Relaxed structures from a DFT study of the perfect 60° dislocation in GaSb (F-43m)

They can include metastable forms and reference structures, such as a clean host or a free molecule. Learned potentials proposed many of the starting structures, and made any amorphous part.

A clean dipole's atoms and cell (144 Ga and 144 Sb atoms), relaxed in r2SCAN:
288
Lattice="18.8045 -21.2534 -2.1629 26.27 21.2534 2.1783 0 0 8.6746" pbc="T T T"
Sb 15.667 -16.382 0.004
Sb 23.18 -16.381 0.006
Ga 18.171 -15.496 0.004
Ga 25.683 -15.495 0.007
Sb 18.167 -12.84 0.005
Sb 25.68 -12.839 0.007
Ga 13.158 -11.954 0.003
Ga 20.671 -11.954 0.006
Ga 28.184 -11.953 0.008
Sb 13.154 -9.298 0.003
Sb 20.667 -9.298 0.006
Sb 28.18 -9.296 0.009
Ga 8.146 -8.411 0.002
Ga 15.658 -8.412 0.004
Ga 23.171 -8.412 0.007
Ga 30.684 -8.411 0.01
Sb 8.143 -5.755 0.001
Sb 15.654 -5.756 0.004
Sb 23.167 -5.755 0.007
Sb 30.68 -5.755 0.01
Ga 10.647 -4.869 0.003
Ga 18.158 -4.87 0.005
Ga 25.671 -4.87 0.008
Ga 33.184 -4.869 0.011
Sb 3.131 -2.212 -0.001
Sb 10.643 -2.212 0.002
Sb 18.155 -2.213 0.006
Sb 25.667 -2.213 0.009
Sb 33.18 -2.213 0.012
Sb 40.693 -2.213 0.013
Ga 5.635 -1.326 0
Ga 13.147 -1.326 0.004
Ga 20.658 -1.328 0.007
Ga 28.171 -1.327 0.01
Ga 35.684 -1.327 0.012
Ga 43.197 -1.327 0.014
Ga 19.427 -19.038 2.173
Sb 19.423 -16.382 2.173
Ga 14.415 -15.496 2.172
Ga 21.927 -15.496 2.174
Sb 14.411 -12.84 2.172
Sb 21.923 -12.839 2.174
Ga 16.915 -11.954 2.173
Ga 24.427 -11.953 2.176
Sb 9.398 -9.297 2.17
Sb 16.911 -9.298 2.173
Sb 24.423 -9.297 2.176
Sb 31.937 -9.297 2.179
Ga 11.902 -8.412 2.172
Ga 19.414 -8.412 2.174
Ga 26.927 -8.411 2.177
Ga 34.441 -8.411 2.18
Sb 11.898 -5.755 2.171
Sb 19.411 -5.756 2.174
Sb 26.924 -5.755 2.177
Sb 34.437 -5.755 2.18
Ga 6.891 -4.869 2.169
Ga 14.402 -4.869 2.172
Ga 21.914 -4.87 2.176
Ga 29.428 -4.869 2.178
Ga 36.941 -4.87 2.181
Sb 6.887 -2.212 2.169
Sb 14.399 -2.213 2.172
Sb 21.911 -2.213 2.176
Sb 29.424 -2.213 2.179
Sb 36.937 -2.213 2.181
Ga 1.878 -1.327 2.168
Ga 9.391 -1.326 2.17
Ga 16.902 -1.327 2.174
Ga 24.415 -1.327 2.177
Ga 31.928 -1.327 2.18
Ga 39.44 -1.327 2.182
Sb 1.875 1.33 2.168
Sb 9.387 1.33 2.171
Sb 16.899 1.329 2.174
Sb 24.412 1.329 2.177
Sb 31.924 1.329 2.18
Sb 39.437 1.329 2.182
Ga 4.379 2.216 2.168
Ga 11.891 2.216 2.171
Ga 19.403 2.214 2.175
Ga 26.916 2.215 2.179
Ga 34.428 2.215 2.181
Ga 41.941 2.215 2.182
Sb 11.887 4.872 2.172
Sb 19.4 4.871 2.175
Sb 26.912 4.871 2.179
Sb 34.424 4.872 2.181
Ga 14.391 5.758 2.173
Ga 21.904 5.757 2.177
Ga 29.416 5.757 2.18
Ga 36.928 5.757 2.181
Sb 14.388 8.414 2.173
Sb 21.9 8.413 2.177
Sb 29.412 8.414 2.179
Sb 36.924 8.414 2.181
Ga 16.892 9.299 2.174
Ga 24.404 9.299 2.178
Ga 31.916 9.3 2.18
Sb 16.888 11.956 2.175
Sb 24.4 11.956 2.178
Sb 31.912 11.956 2.179
Ga 19.392 12.841 2.176
Ga 26.904 12.842 2.178
Sb 19.388 15.498 2.176
Sb 26.901 15.498 2.178
Ga 21.892 16.384 2.177
Ga 29.404 16.385 2.178
Sb 15.667 -16.382 4.341
Sb 23.18 -16.381 4.343
Ga 18.171 -15.496 4.342
Ga 25.683 -15.495 4.344
Sb 18.167 -12.84 4.342
Sb 25.68 -12.839 4.345
Ga 13.158 -11.954 4.341
Ga 20.671 -11.954 4.343
Ga 28.184 -11.953 4.345
Sb 13.154 -9.298 4.341
Sb 20.667 -9.298 4.343
Sb 28.18 -9.296 4.346
Ga 8.146 -8.411 4.339
Ga 15.658 -8.412 4.341
Ga 23.171 -8.412 4.344
Ga 30.684 -8.411 4.347
Sb 8.143 -5.755 4.338
Sb 15.654 -5.756 4.342
Sb 23.167 -5.755 4.345
Sb 30.68 -5.755 4.347
Ga 10.647 -4.869 4.34
Ga 18.158 -4.87 4.343
Ga 25.671 -4.87 4.346
Ga 33.184 -4.869 4.349
Sb 3.131 -2.212 4.337
Sb 10.643 -2.212 4.339
Sb 18.155 -2.213 4.343
Sb 25.667 -2.213 4.346
Sb 33.18 -2.213 4.349
Ga 5.635 -1.326 4.337
Ga 13.147 -1.326 4.341
Ga 20.658 -1.328 4.344
Ga 28.171 -1.327 4.347
Ga 35.684 -1.327 4.35
Sb 5.631 1.33 4.337
Sb 13.143 1.33 4.34
Sb 20.655 1.329 4.344
Sb 28.168 1.329 4.348
Sb 35.68 1.329 4.35
Ga 8.135 2.216 4.339
Ga 15.647 2.215 4.342
Ga 23.159 2.214 4.346
Ga 30.672 2.215 4.349
Sb 8.131 4.872 4.338
Sb 15.644 4.872 4.342
Sb 23.156 4.871 4.346
Sb 30.668 4.871 4.349
Ga 10.635 5.758 4.34
Ga 18.148 5.757 4.344
Ga 25.66 5.757 4.347
Ga 33.172 5.757 4.349
Sb 10.632 8.415 4.34
Sb 18.144 8.413 4.343
Sb 25.656 8.413 4.347
Sb 33.168 8.414 4.349
Ga 13.136 9.3 4.341
Ga 20.648 9.299 4.345
Ga 28.16 9.299 4.348
Ga 35.672 9.3 4.349
Sb 20.645 11.956 4.345
Sb 28.156 11.956 4.347
Ga 23.148 12.842 4.346
Ga 30.66 12.842 4.348
Sb 23.145 15.498 4.345
Sb 30.657 15.499 4.347
Ga 25.648 16.384 4.346
Sb 25.645 19.04 4.346
Sb 40.693 -2.213 4.351
Ga 43.197 -1.327 4.351
Sb 43.193 1.329 4.351
Ga 38.184 2.215 4.35
Sb 38.181 4.872 4.35
Ga 19.427 -19.038 6.511
Sb 19.423 -16.382 6.511
Ga 14.415 -15.496 6.51
Ga 21.927 -15.496 6.511
Sb 14.411 -12.84 6.51
Sb 21.923 -12.839 6.512
Ga 16.915 -11.954 6.51
Ga 24.427 -11.953 6.513
Sb 9.398 -9.297 6.508
Sb 16.911 -9.298 6.51
Sb 24.423 -9.297 6.513
Sb 31.937 -9.297 6.516
Ga 11.902 -8.412 6.509
Ga 19.414 -8.412 6.512
Ga 26.927 -8.411 6.514
Ga 34.441 -8.411 6.517
Sb 11.898 -5.755 6.509
Sb 19.411 -5.756 6.512
Sb 26.924 -5.755 6.515
Sb 34.437 -5.755 6.518
Ga 6.891 -4.869 6.507
Ga 14.402 -4.869 6.51
Ga 21.914 -4.87 6.513
Ga 29.428 -4.869 6.516
Ga 36.941 -4.87 6.519
Sb 6.887 -2.212 6.506
Sb 14.399 -2.213 6.51
Sb 21.911 -2.213 6.513
Sb 29.424 -2.213 6.516
Sb 36.937 -2.213 6.519
Ga 1.878 -1.327 6.505
Ga 9.391 -1.326 6.507
Ga 16.902 -1.327 6.511
Ga 24.415 -1.327 6.514
Ga 31.928 -1.327 6.517
Ga 39.44 -1.327 6.519
Sb 1.875 1.33 6.505
Sb 9.387 1.33 6.508
Sb 16.899 1.329 6.511
Sb 24.412 1.329 6.515
Sb 31.924 1.329 6.517
Sb 39.437 1.329 6.519
Ga 4.379 2.216 6.506
Ga 11.891 2.216 6.509
Ga 19.403 2.214 6.513
Ga 26.916 2.215 6.516
Ga 34.428 2.215 6.518
Ga 41.941 2.215 6.519
Sb 11.887 4.872 6.509
Sb 19.4 4.871 6.513
Sb 26.912 4.871 6.516
Sb 34.424 4.872 6.518
Ga 14.391 5.758 6.51
Ga 21.904 5.757 6.514
Ga 29.416 5.757 6.517
Ga 36.928 5.757 6.518
Sb 14.388 8.414 6.51
Sb 21.9 8.413 6.514
Sb 29.412 8.414 6.517
Sb 36.924 8.414 6.518
Ga 16.892 9.299 6.512
Ga 24.404 9.299 6.515
Ga 31.916 9.3 6.517
Sb 16.888 11.956 6.512
Sb 24.4 11.956 6.515
Sb 31.912 11.956 6.517
Ga 19.392 12.841 6.513
Ga 26.904 12.842 6.515
Sb 19.388 15.498 6.513
Sb 26.901 15.498 6.515
Ga 21.892 16.384 6.514
Ga 29.404 16.385 6.515
Sb 5.631 1.33 8.675
Sb 13.143 1.33 8.678
Sb 20.655 1.329 8.682
Sb 28.168 1.329 8.685
Sb 35.68 1.329 8.687
Sb 43.193 1.329 8.688
Ga 8.135 2.216 8.676
Ga 15.647 2.215 8.68
Ga 23.159 2.214 8.683
Ga 30.672 2.215 8.686
Ga 38.184 2.215 8.687
Sb 8.131 4.873 8.676
Sb 15.644 4.872 8.679
Sb 23.156 4.871 8.683
Sb 30.668 4.871 8.686
Sb 38.181 4.872 8.687
Ga 10.635 5.758 8.677
Ga 18.148 5.757 8.681
Ga 25.66 5.757 8.684
Ga 33.172 5.757 8.686
Sb 10.632 8.415 8.677
Sb 18.144 8.413 8.681
Sb 25.656 8.413 8.684
Sb 33.168 8.414 8.686
Ga 13.136 9.3 8.679
Ga 20.648 9.299 8.682
Ga 28.16 9.299 8.685
Ga 35.672 9.3 8.687
Sb 20.645 11.956 8.682
Sb 28.156 11.956 8.684
Ga 23.148 12.842 8.683
Ga 30.66 12.842 8.685
Sb 23.145 15.498 8.683
Sb 30.657 15.499 8.684
Ga 25.648 16.384 8.683
Sb 25.645 19.04 8.683

A clean dipole's atoms and cell (144 Ga and 144 Sb atoms), relaxed in r2SCAN:
288
Lattice="20.6715 -21.2865 -1.1357 24.6251 21.2865 1.1357 0 0 8.6746" pbc="T T T"
Sb 3.318 -2.221 0.096
Sb 10.867 -2.221 0.095
Sb 18.416 -2.221 0.096
Sb 25.966 -2.221 0.096
Sb 33.515 -2.221 0.096
Sb 41.064 -2.221 0.096
Ga 5.797 -1.326 0.074
Ga 13.347 -1.326 0.074
Ga 20.896 -1.326 0.074
Ga 28.445 -1.326 0.074
Ga 35.995 -1.326 0.074
Ga 43.544 -1.326 0.074
Ga 11.13 -4.874 0.246
Ga 18.679 -4.874 0.246
Ga 26.228 -4.874 0.247
Ga 33.778 -4.874 0.246
Sb 8.65 -5.769 0.268
Sb 16.199 -5.769 0.268
Sb 23.749 -5.769 0.268
Sb 31.298 -5.769 0.268
Sb 13.982 -9.317 0.44
Sb 21.532 -9.317 0.441
Sb 29.081 -9.316 0.44
Ga 8.912 -8.422 0.419
Ga 16.462 -8.422 0.419
Ga 24.011 -8.422 0.418
Ga 31.561 -8.422 0.418
Sb 19.315 -12.865 0.613
Sb 26.865 -12.864 0.612
Ga 14.245 -11.97 0.591
Ga 21.795 -11.97 0.591
Ga 29.344 -11.97 0.591
Sb 17.098 -16.412 0.785
Sb 24.648 -16.412 0.785
Ga 19.578 -15.518 0.763
Ga 27.128 -15.518 0.762
Sb 18.176 15.518 1.404
Sb 25.726 15.518 1.404
Ga 20.656 16.413 1.382
Ga 28.205 16.413 1.382
Sb 15.959 11.97 1.576
Sb 23.509 11.97 1.576
Sb 31.058 11.97 1.576
Ga 18.439 12.865 1.554
Ga 25.988 12.865 1.554
Sb 13.743 8.422 1.748
Sb 21.292 8.422 1.748
Sb 28.841 8.422 1.748
Sb 36.391 8.422 1.749
Ga 16.222 9.317 1.726
Ga 23.772 9.317 1.726
Ga 31.321 9.317 1.726
Sb 11.526 4.875 1.92
Sb 19.076 4.875 1.92
Sb 26.624 4.875 1.921
Sb 34.174 4.874 1.921
Ga 14.006 5.769 1.898
Ga 21.555 5.769 1.899
Ga 29.104 5.769 1.899
Ga 36.653 5.769 1.899
Sb 1.76 1.327 2.092
Sb 9.31 1.327 2.092
Sb 16.859 1.327 2.092
Sb 24.408 1.327 2.093
Sb 31.957 1.327 2.093
Sb 39.506 1.327 2.093
Ga 4.239 2.221 2.071
Ga 11.789 2.222 2.071
Ga 19.338 2.222 2.071
Ga 26.887 2.221 2.071
Ga 34.437 2.221 2.071
Ga 41.986 2.221 2.071
Ga 2.023 -1.326 2.243
Ga 9.572 -1.327 2.242
Ga 17.122 -1.326 2.243
Ga 24.67 -1.326 2.243
Ga 32.22 -1.326 2.243
Ga 39.769 -1.326 2.243
Sb 7.093 -2.221 2.265
Sb 14.642 -2.221 2.265
Sb 22.191 -2.221 2.265
Sb 29.74 -2.221 2.265
Sb 37.29 -2.221 2.265
Sb 12.425 -5.769 2.436
Sb 19.974 -5.769 2.437
Sb 27.523 -5.769 2.437
Sb 35.073 -5.769 2.437
Ga 7.355 -4.874 2.415
Ga 14.904 -4.874 2.415
Ga 22.454 -4.874 2.415
Ga 30.003 -4.874 2.415
Ga 37.553 -4.874 2.415
Sb 10.208 -9.317 2.609
Sb 17.757 -9.317 2.609
Sb 25.307 -9.317 2.609
Sb 32.856 -9.316 2.609
Ga 12.687 -8.422 2.587
Ga 20.237 -8.422 2.587
Ga 27.786 -8.422 2.587
Ga 35.336 -8.422 2.587
Sb 15.54 -12.865 2.781
Sb 23.09 -12.865 2.781
Ga 18.02 -11.97 2.759
Ga 25.57 -11.97 2.759
Ga 15.803 -15.518 2.932
Ga 23.353 -15.518 2.932
Sb 20.873 -16.412 2.953
Ga 21.136 -19.065 3.103
Sb 24.168 19.066 3.4
Sb 21.951 15.518 3.573
Sb 29.5 15.518 3.572
Ga 24.43 16.413 3.551
Sb 19.734 11.97 3.745
Sb 27.283 11.97 3.745
Ga 22.214 12.865 3.723
Ga 29.763 12.865 3.723
Sb 9.968 8.422 3.917
Sb 17.518 8.422 3.917
Sb 25.067 8.422 3.917
Sb 32.616 8.422 3.917
Ga 12.447 9.317 3.894
Ga 19.997 9.317 3.895
Ga 27.546 9.317 3.895
Ga 35.095 9.317 3.895
Sb 7.751 4.875 4.088
Sb 15.301 4.875 4.089
Sb 22.85 4.875 4.089
Sb 30.399 4.875 4.089
Sb 37.948 4.874 4.089
Ga 10.231 5.769 4.067
Ga 17.781 5.769 4.067
Ga 25.329 5.769 4.067
Ga 32.879 5.769 4.067
Ga 8.015 2.221 4.238
Ga 15.564 2.221 4.239
Ga 23.113 2.222 4.239
Ga 30.662 2.221 4.239
Ga 38.211 2.221 4.239
Sb 5.535 1.327 4.261
Sb 13.084 1.327 4.261
Sb 20.633 1.327 4.261
Sb 28.182 1.327 4.261
Sb 35.732 1.327 4.261
Sb 43.281 1.327 4.261
Sb 3.318 -2.221 4.433
Sb 10.867 -2.221 4.433
Sb 18.416 -2.221 4.433
Sb 25.966 -2.221 4.434
Sb 33.515 -2.221 4.434
Sb 41.064 -2.221 4.434
Ga 5.797 -1.326 4.412
Ga 13.347 -1.326 4.412
Ga 20.896 -1.326 4.412
Ga 28.445 -1.326 4.412
Ga 35.995 -1.326 4.412
Ga 43.544 -1.326 4.412
Sb 8.65 -5.769 4.605
Sb 16.199 -5.769 4.606
Sb 23.749 -5.769 4.606
Sb 31.298 -5.769 4.606
Ga 11.13 -4.874 4.583
Ga 18.679 -4.874 4.584
Ga 26.228 -4.874 4.584
Ga 33.778 -4.874 4.584
Sb 13.982 -9.317 4.778
Sb 21.532 -9.317 4.778
Sb 29.081 -9.316 4.778
Ga 8.912 -8.422 4.756
Ga 16.462 -8.422 4.756
Ga 24.011 -8.422 4.756
Ga 31.561 -8.422 4.756
Sb 19.315 -12.865 4.95
Sb 26.865 -12.864 4.949
Ga 14.245 -11.97 4.928
Ga 21.795 -11.97 4.928
Ga 29.344 -11.97 4.928
Sb 17.098 -16.412 5.122
Sb 24.648 -16.412 5.122
Ga 19.578 -15.518 5.1
Ga 27.128 -15.518 5.1
Sb 18.176 15.518 5.741
Sb 25.726 15.518 5.741
Ga 20.656 16.413 5.719
Ga 28.205 16.413 5.719
Sb 15.959 11.97 5.913
Sb 23.509 11.97 5.913
Sb 31.058 11.97 5.913
Ga 18.439 12.865 5.892
Ga 25.988 12.865 5.892
Sb 13.743 8.422 6.085
Sb 21.292 8.422 6.086
Sb 28.841 8.422 6.086
Sb 36.391 8.422 6.086
Ga 16.222 9.317 6.063
Ga 23.772 9.317 6.064
Ga 31.321 9.317 6.064
Ga 14.006 5.769 6.235
Ga 21.555 5.769 6.236
Ga 29.104 5.769 6.236
Ga 36.653 5.769 6.236
Sb 11.526 4.875 6.258
Sb 19.076 4.875 6.258
Sb 26.624 4.875 6.258
Sb 34.174 4.874 6.258
Sb 1.76 1.327 6.429
Sb 9.31 1.327 6.429
Sb 16.859 1.327 6.429
Sb 24.408 1.327 6.43
Sb 31.957 1.327 6.43
Sb 39.506 1.327 6.43
Ga 4.239 2.221 6.408
Ga 11.79 2.222 6.408
Ga 19.338 2.222 6.408
Ga 26.887 2.221 6.408
Ga 34.437 2.221 6.408
Ga 41.986 2.221 6.408
Sb 7.093 -2.221 6.602
Sb 14.642 -2.221 6.602
Sb 22.191 -2.221 6.602
Sb 29.74 -2.221 6.602
Sb 37.29 -2.221 6.602
Ga 2.023 -1.326 6.58
Ga 9.572 -1.327 6.58
Ga 17.122 -1.326 6.58
Ga 24.671 -1.326 6.58
Ga 32.22 -1.326 6.58
Ga 39.769 -1.326 6.58
Sb 12.425 -5.769 6.774
Sb 19.974 -5.769 6.774
Sb 27.523 -5.769 6.774
Sb 35.073 -5.769 6.774
Ga 7.355 -4.874 6.752
Ga 14.904 -4.874 6.752
Ga 22.454 -4.874 6.752
Ga 30.003 -4.874 6.752
Ga 37.553 -4.874 6.752
Sb 10.208 -9.317 6.947
Sb 17.757 -9.317 6.947
Sb 25.307 -9.317 6.946
Sb 32.856 -9.316 6.946
Ga 12.687 -8.422 6.924
Ga 20.237 -8.422 6.925
Ga 27.786 -8.422 6.925
Ga 35.336 -8.422 6.924
Sb 15.54 -12.865 7.119
Sb 23.09 -12.865 7.119
Ga 18.02 -11.97 7.097
Ga 25.57 -11.97 7.096
Sb 20.873 -16.412 7.291
Ga 15.803 -15.518 7.269
Ga 23.353 -15.518 7.269
Ga 21.136 -19.065 7.44
Sb 24.168 19.066 7.738
Sb 21.951 15.518 7.91
Sb 29.5 15.518 7.909
Ga 24.43 16.413 7.888
Sb 19.734 11.97 8.082
Sb 27.283 11.97 8.082
Ga 22.214 12.865 8.06
Ga 29.763 12.865 8.06
Ga 12.447 9.317 8.232
Ga 19.997 9.317 8.232
Ga 27.546 9.317 8.232
Ga 35.095 9.317 8.233
Sb 9.968 8.422 8.254
Sb 17.518 8.422 8.254
Sb 25.067 8.422 8.254
Sb 32.616 8.422 8.254
Sb 7.751 4.875 8.426
Sb 15.301 4.875 8.426
Sb 22.85 4.875 8.427
Sb 30.399 4.875 8.427
Sb 37.948 4.874 8.427
Ga 10.231 5.769 8.405
Ga 17.781 5.769 8.404
Ga 25.329 5.769 8.405
Ga 32.879 5.769 8.405
Sb 5.535 1.327 8.598
Sb 13.084 1.327 8.598
Sb 20.633 1.327 8.599
Sb 28.182 1.327 8.599
Sb 35.732 1.327 8.599
Sb 43.281 1.327 8.598
Ga 8.015 2.221 8.575
Ga 15.564 2.221 8.576
Ga 23.113 2.222 8.577
Ga 30.662 2.221 8.577
Ga 38.211 2.221 8.577

A clean dipole's atoms and cell (144 Ga and 144 Sb atoms), relaxed in r2SCAN:
288
Lattice="20.4085 -21.2426 -1.1568 24.7722 21.2426 0.4802 0 0 8.6746" pbc="T T T"
Sb 19.289 -2.2 -0.27
Ga 21.761 -1.317 -0.24
Sb 29.208 1.412 -0.187
Sb 21.586 -19.916 -0.059
Sb 24.67 -5.779 -0.053
Ga 19.596 -4.838 -0.075
Sb 26.706 -2.253 -0.146
Ga 29.099 -1.249 -0.057
Sb 24.608 -16.385 0.017
Ga 19.59 -15.443 0.038
Ga 22.235 -11.937 0.05
Sb 22.24 -9.279 0.027
Ga 24.769 -8.443 0.027
Sb 17.12 -5.718 -0.011
Ga 27.186 -4.886 -0.022
Ga 31.902 1.491 -0.036
Sb 17.065 -16.298 0.087
Sb 27.34 -12.911 0.078
Sb 19.711 -12.79 0.08
Sb 29.94 -9.317 0.108
Ga 17.229 -8.354 0.078
Sb 32.537 -5.551 0.116
Ga 29.916 -12.053 0.167
Ga 14.747 -11.794 0.192
Sb 14.721 -9.135 0.217
Ga 32.475 -8.304 0.169
Ga 12.127 -4.558 0.206
Sb 12.305 -12.754 0.326
Ga 35.202 -4.703 0.252
Sb 35.738 -2.041 0.314
Ga 38.345 -1.257 0.356
Ga 9.87 -8.5 0.468
Sb 38.954 1.374 0.469
Ga 41.474 2.289 0.454
Ga 34.077 2.597 0.472
Sb 9.87 -5.89 0.587
Ga 37.002 5.868 0.701
Ga 4.973 -4.951 0.763
Sb 34.496 5.159 0.813
Ga 7.777 -1.558 0.916
Sb 5.284 -2.352 0.973
Ga 32.128 9.379 0.98
Sb 8.62 0.891 1.13
Ga 3.751 2.219 1.103
Ga 29.919 5.731 1.074
Sb 32.131 11.987 1.081
Ga 6.828 5.634 1.215
Sb 29.716 8.381 1.153
Ga 27.214 12.774 1.254
Sb 27.274 15.42 1.336
Sb 14.616 8.342 1.426
Ga 24.762 9.263 1.379
Sb 24.722 11.913 1.366
Sb 17.169 11.957 1.418
Ga 19.72 12.817 1.423
Sb 19.858 15.485 1.444
Ga 22.402 16.384 1.424
Sb 12.142 4.562 1.457
Sb 27.441 4.893 1.478
Ga 14.671 5.629 1.516
Sb 22.265 8.394 1.454
Ga 17.155 9.268 1.458
Sb 22.814 19.032 1.503
Ga 25.349 19.95 1.481
Ga 11.164 -0.031 1.615
Sb 19.914 4.874 1.584
Ga 22.413 5.741 1.55
Sb 17.851 1.352 1.75
Ga 12.71 1.906 1.71
Sb 15.556 -2.225 1.781
Ga 20.323 2.238 1.764
Ga 18.027 -1.292 1.868
Sb 25.39 1.343 1.856
Ga 27.879 2.283 1.914
Sb 23.023 -2.223 1.956
Ga 25.477 -1.313 1.995
Ga 20.414 -18.983 2.116
Sb 20.87 -5.731 2.107
Ga 23.373 -4.871 2.096
Sb 30.376 -2.169 2.142
Sb 20.809 -16.342 2.198
Ga 23.368 -15.479 2.188
Sb 23.499 -12.819 2.218
Ga 26.062 -12.001 2.238
Sb 26.074 -9.318 2.208
Sb 18.476 -9.239 2.243
Ga 20.977 -8.383 2.191
Sb 28.56 -5.732 2.175
Ga 15.869 -4.832 2.152
Sb 32.308 -0.149 2.162
Ga 15.902 -15.343 2.271
Sb 15.977 -12.694 2.343
Ga 18.487 -11.882 2.256
Ga 28.617 -8.431 2.255
Ga 31.118 -4.776 2.254
Sb 33.746 -9.264 2.357
Ga 13.478 -8.227 2.403
Sb 36.438 -5.675 2.426
Sb 13.357 -5.542 2.365
Ga 39.043 -4.837 2.46
Sb 39.512 -2.192 2.52
Ga 42.065 -1.271 2.522
Ga 34.835 -0.84 2.486
Sb 11.094 -9.308 2.609
Sb 42.638 1.36 2.614
Sb 35.373 1.735 2.637
Ga 37.899 2.412 2.649
Ga 8.623 -5.144 2.793
Sb 38.204 5.01 2.845
Sb 6.128 -5.852 2.906
Ga 33.245 5.949 3.014
Ga 35.85 9.317 3
Sb 8.873 -2.569 3.077
Sb 33.347 8.557 3.121
Ga 4.247 -1.308 3.156
Sb 30.995 4.665 3.222
Sb 4.933 1.285 3.269
Ga 7.583 2.017 3.293
Ga 28.48 9.236 3.346
Ga 30.886 12.781 3.276
Sb 8.091 4.679 3.392
Sb 28.428 11.88 3.402
Sb 10.782 8.222 3.517
Sb 26.002 8.376 3.542
Ga 23.499 12.818 3.544
Ga 26.121 16.373 3.524
Ga 10.771 5.459 3.576
Ga 26.159 5.726 3.639
Sb 18.474 8.421 3.638
Ga 13.307 9.242 3.574
Ga 21 9.279 3.62
Sb 20.983 11.939 3.589
Ga 15.898 12.87 3.58
Sb 23.611 15.477 3.582
Sb 26.498 19.016 3.64
Sb 23.684 4.849 3.733
Sb 16.087 4.859 3.714
Ga 18.607 5.761 3.733
Sb 11.602 -1.814 3.934
Ga 14.326 -1.303 3.9
Sb 14.143 1.336 3.884
Ga 16.595 2.246 3.895
Sb 21.598 1.335 3.961
Ga 24.081 2.219 3.985
Sb 19.288 -2.2 4.067
Ga 21.761 -1.317 4.097
Sb 29.209 1.414 4.149
Sb 26.707 -2.253 4.191
Sb 21.586 -19.916 4.278
Sb 24.67 -5.779 4.284
Sb 17.12 -5.718 4.326
Ga 27.186 -4.887 4.315
Ga 19.596 -4.838 4.262
Ga 29.1 -1.247 4.28
Ga 31.904 1.487 4.3
Sb 24.608 -16.385 4.355
Sb 17.065 -16.298 4.424
Ga 19.59 -15.443 4.376
Sb 27.34 -12.911 4.416
Sb 19.711 -12.79 4.417
Ga 22.235 -11.937 4.387
Sb 22.24 -9.279 4.364
Sb 29.94 -9.317 4.445
Ga 17.229 -8.355 4.415
Ga 24.769 -8.443 4.364
Ga 29.916 -12.053 4.504
Ga 14.747 -11.794 4.53
Ga 32.475 -8.303 4.506
Sb 32.536 -5.551 4.453
Ga 12.127 -4.557 4.543
Sb 14.72 -9.135 4.554
Ga 35.202 -4.704 4.59
Sb 12.305 -12.754 4.663
Sb 35.738 -2.042 4.652
Ga 38.345 -1.256 4.693
Ga 9.871 -8.5 4.805
Sb 38.953 1.375 4.806
Ga 41.473 2.289 4.791
Ga 34.075 2.6 4.81
Sb 9.869 -5.89 4.924
Ga 37.003 5.868 5.038
Ga 4.973 -4.951 5.1
Sb 34.497 5.161 5.149
Sb 5.285 -2.352 5.312
Ga 7.78 -1.558 5.251
Ga 32.128 9.379 5.317
Ga 3.751 2.219 5.441
Ga 29.918 5.733 5.41
Sb 32.132 11.988 5.418
Sb 8.62 0.891 5.467
Sb 29.716 8.383 5.49
Ga 6.828 5.634 5.553
Ga 27.214 12.774 5.592
Ga 24.762 9.263 5.717
Sb 24.722 11.914 5.703
Sb 27.274 15.419 5.673
Sb 12.142 4.561 5.795
Sb 27.441 4.893 5.815
Sb 14.616 8.342 5.763
Sb 22.265 8.394 5.792
Ga 17.155 9.268 5.795
Sb 17.169 11.957 5.756
Ga 19.72 12.817 5.76
Sb 19.858 15.484 5.782
Ga 22.402 16.384 5.762
Sb 22.814 19.032 5.84
Ga 25.348 19.95 5.819
Sb 19.914 4.874 5.922
Ga 14.671 5.629 5.854
Ga 22.413 5.741 5.888
Ga 11.165 -0.031 5.95
Ga 12.711 1.906 6.048
Sb 15.557 -2.226 6.119
Sb 17.851 1.352 6.087
Ga 20.323 2.238 6.101
Ga 18.027 -1.292 6.206
Sb 25.391 1.343 6.193
Sb 23.023 -2.223 6.293
Ga 25.477 -1.313 6.331
Ga 27.88 2.283 6.25
Sb 20.87 -5.731 6.444
Ga 23.373 -4.871 6.433
Ga 20.413 -18.983 6.453
Sb 20.809 -16.342 6.536
Ga 23.368 -15.479 6.525
Sb 26.074 -9.318 6.545
Ga 20.977 -8.383 6.529
Sb 28.56 -5.731 6.512
Ga 15.868 -4.832 6.49
Sb 30.376 -2.168 6.478
Sb 32.307 -0.146 6.5
Ga 15.902 -15.343 6.609
Sb 23.499 -12.819 6.556
Ga 26.062 -12 6.575
Ga 18.487 -11.882 6.594
Sb 18.476 -9.239 6.58
Ga 28.618 -8.431 6.593
Ga 31.118 -4.775 6.591
Sb 15.977 -12.694 6.68
Sb 33.746 -9.264 6.694
Ga 13.478 -8.227 6.74
Sb 13.356 -5.542 6.702
Sb 36.438 -5.675 6.764
Ga 39.043 -4.837 6.797
Ga 34.834 -0.84 6.822
Sb 11.094 -9.308 6.946
Sb 39.513 -2.192 6.858
Ga 42.065 -1.271 6.859
Sb 42.638 1.36 6.951
Sb 35.373 1.735 6.972
Ga 37.899 2.411 6.987
Ga 8.623 -5.144 7.13
Sb 6.128 -5.852 7.243
Sb 38.204 5.01 7.183
Ga 35.85 9.318 7.337
Sb 8.873 -2.569 7.416
Ga 33.246 5.949 7.352
Ga 4.246 -1.308 7.493
Sb 33.347 8.558 7.459
Sb 4.933 1.285 7.606
Ga 7.584 2.016 7.63
Sb 30.995 4.667 7.557
Ga 30.886 12.781 7.614
Sb 8.091 4.678 7.73
Ga 28.48 9.237 7.683
Sb 28.428 11.88 7.74
Ga 10.771 5.46 7.913
Sb 10.783 8.222 7.855
Sb 26.002 8.376 7.88
Ga 13.307 9.242 7.911
Sb 20.983 11.939 7.927
Ga 23.499 12.818 7.882
Ga 15.898 12.87 7.918
Sb 23.611 15.477 7.919
Ga 26.121 16.372 7.861
Ga 26.159 5.726 7.977
Sb 18.474 8.42 7.975
Ga 20.999 9.279 7.957
Sb 26.497 19.016 7.977
Sb 23.684 4.849 8.071
Sb 16.087 4.859 8.051
Ga 18.607 5.761 8.07
Ga 14.325 -1.304 8.237
Sb 14.143 1.336 8.222
Ga 16.595 2.246 8.233
Sb 11.6 -1.814 8.273
Sb 21.598 1.335 8.299
Ga 24.081 2.219 8.322
